Relaxed surfaces of SiC (P63mc)

Miller indices refer to the conventional cell with roughly a = 3.1 Å, c = 15.1 Å. A slab's termination, or an adsorbate's site, needn't be the most stable one. Unless it was free, the lattice is the bulk crystal's, which may come from another functional.

A (20-23) slab (96 C and 96 Si atoms), relaxed in r2SCAN with the first 84 atoms held:
192
Lattice="6.157 0 0 1.5392 31.2524 0 0 0 24.6205" pbc="T T F"
C 1.539 6.771 10.243
C 4.618 6.771 10.243
C 3.078 17.185 10.243
C 6.157 17.185 10.243
Si 1.539 13.916 10.297
Si 4.618 13.916 10.297
Si 1.539 0.839 10.512
Si 4.618 0.839 10.512
C 3.078 4.102 10.456
C 6.157 4.102 10.456
Si 3.078 11.254 10.511
Si 6.157 11.254 10.511
Si 1.539 8.596 10.727
Si 4.618 8.596 10.727
Si 3.078 19.01 10.726
Si 6.157 19.01 10.726
Si 3.078 5.933 10.941
Si 6.157 5.933 10.941
C 3.078 27.371 11.101
C 6.157 27.371 11.101
C 3.078 14.299 11.317
C 6.157 14.299 11.317
C 1.539 24.714 11.317
C 4.618 24.714 11.317
C 3.078 1.218 11.531
C 6.157 1.218 11.531
C 3.078 22.056 11.532
C 6.157 22.056 11.532
Si 3.078 29.201 11.585
Si 6.157 29.201 11.585
C 1.539 19.387 11.745
C 4.618 19.387 11.745
Si 3.078 16.124 11.8
Si 6.157 16.124 11.8
Si 1.539 26.539 11.8
Si 4.618 26.539 11.8
Si 3.078 3.043 12.015
Si 6.157 3.043 12.015
Si 3.078 23.881 12.015
Si 6.157 23.881 12.015
Si 1.539 21.218 12.23
Si 4.618 21.218 12.23
C 3.078 11.404 12.389
C 6.157 11.404 12.389
C 1.539 8.747 12.605
C 4.618 8.747 12.605
C 1.539 29.584 12.606
C 4.618 29.584 12.606
C 3.078 6.088 12.821
C 6.157 6.088 12.821
C 1.539 16.503 12.82
C 4.618 16.503 12.82
Si 3.078 13.234 12.874
Si 6.157 13.234 12.874
C 1.539 3.42 13.034
C 4.618 3.42 13.034
Si 3.078 0.157 13.089
Si 6.157 0.157 13.089
Si 1.539 10.572 13.088
Si 4.618 10.572 13.088
Si 3.078 7.913 13.304
Si 6.157 7.913 13.304
Si 1.539 18.328 13.303
Si 4.618 18.328 13.303
Si 1.539 5.25 13.518
Si 4.618 5.25 13.518
C 1.539 26.689 13.678
C 4.618 26.689 13.678
C 1.539 13.617 13.895
C 4.618 13.617 13.895
C 3.078 24.032 13.894
C 6.157 24.032 13.894
C 1.539 0.536 14.109
C 4.618 0.536 14.109
C 1.539 21.373 14.109
C 4.618 21.373 14.109
Si 1.539 28.519 14.163
Si 4.618 28.519 14.163
C 3.078 18.705 14.322
C 6.157 18.705 14.322
Si 1.539 15.442 14.378
Si 4.618 15.442 14.378
Si 3.078 25.857 14.377
Si 6.157 25.857 14.377
Si 3.079 3.828 7.255
Si 6.157 3.828 7.255
C 3.078 12.745 7.389
C 6.157 12.74 7.389
C 6.156 7.373 7.743
C 1.541 10.061 7.705
C 4.616 10.058 7.679
C 1.539 4.687 7.836
C 4.618 4.687 7.837
C 3.079 7.376 7.75
Si 3.079 1.417 7.934
Si 6.157 1.417 7.934
Si 1.54 11.889 7.887
Si 4.616 11.883 7.88
Si 3.079 14.387 7.887
Si 6.157 14.384 7.876
C 5.459 18.094 7.885
C 6.854 18.095 7.887
Si 3.083 9.168 8.093
Si 6.152 9.165 8.071
Si 1.441 19.807 8.249
Si 4.716 19.807 8.249
Si 1.539 6.582 8.25
Si 4.618 6.582 8.25
C 1.538 28.138 8.643
C 4.619 28.138 8.642
C 1.537 15.054 8.666
C 4.62 15.054 8.666
C 6.157 25.444 8.932
C 3.079 25.459 8.929
C 1.539 1.898 8.992
C 4.618 1.898 8.993
C 1.547 22.725 9.017
C 4.61 22.726 9.017
C 3.079 20.033 9.101
Si 3.079 27.296 9.12
Si 6.157 27.288 9.122
Si 1.538 29.85 9.062
Si 4.619 29.849 9.062
Si 1.482 16.846 9.182
Si 4.674 16.845 9.182
C 6.157 20.239 9.294
Si 1.547 24.549 9.304
Si 4.61 24.549 9.307
Si 1.539 3.677 9.498
Si 4.618 3.677 9.498
Si 3.079 21.946 9.592
Si 6.157 22.031 9.647
C 1.539 12.095 9.847
C 4.617 12.094 9.845
C 3.079 30.315 10.018
C 6.157 30.316 10.019
C 3.077 9.435 10.077
C 6.158 9.436 10.073
Si 1.539 2.349 14.641
Si 4.618 2.349 14.641
Si 1.539 23.208 14.6
Si 4.618 23.209 14.602
Si 3.078 20.529 14.791
Si 6.157 20.529 14.792
C 1.54 10.73 15.008
C 4.617 10.752 15.017
C 3.079 28.874 15.057
C 6.157 28.874 15.057
C 3.08 8.069 15.276
C 6.156 8.073 15.261
Si 3.082 9.852 15.376
Si 6.153 9.854 15.374
C 3.1 15.869 15.407
C 6.136 15.869 15.405
C 3.078 2.795 15.518
C 6.157 2.793 15.519
C 1.539 5.44 15.474
C 4.618 5.44 15.477
Si 1.539 12.571 15.548
Si 4.617 12.621 15.523
Si 3.078 30.667 15.681
Si 6.157 30.667 15.681
Si 3.078 4.488 15.832
Si 6.157 4.486 15.833
Si 3.082 17.675 15.952
Si 6.153 17.675 15.953
Si 1.533 7.237 16.085
Si 4.624 7.237 16.087
C 3.092 12.949 16.429
C 6.144 12.95 16.426
C 1.539 23.46 16.504
C 4.618 23.459 16.51
C 3.078 26.211 16.487
C 6.157 26.212 16.489
C 3.077 20.796 16.746
C 6.158 20.797 16.746
Si 1.539 25.255 16.709
Si 4.618 25.255 16.704
C 1.539 30.315 16.695
C 4.617 30.315 16.695
Si 2.698 14.644 16.753
Si 6.537 14.645 16.754
C 1.539 18.143 16.809
C 4.618 18.147 16.816
Si 3.078 28.154 16.767
Si 6.157 28.154 16.767
Si 1.539 19.844 17.115
Si 4.618 19.849 17.113
C 1.539 29.05 17.265
C 4.617 29.05 17.265
Si 3.076 22.619 17.36
Si 6.159 22.618 17.37
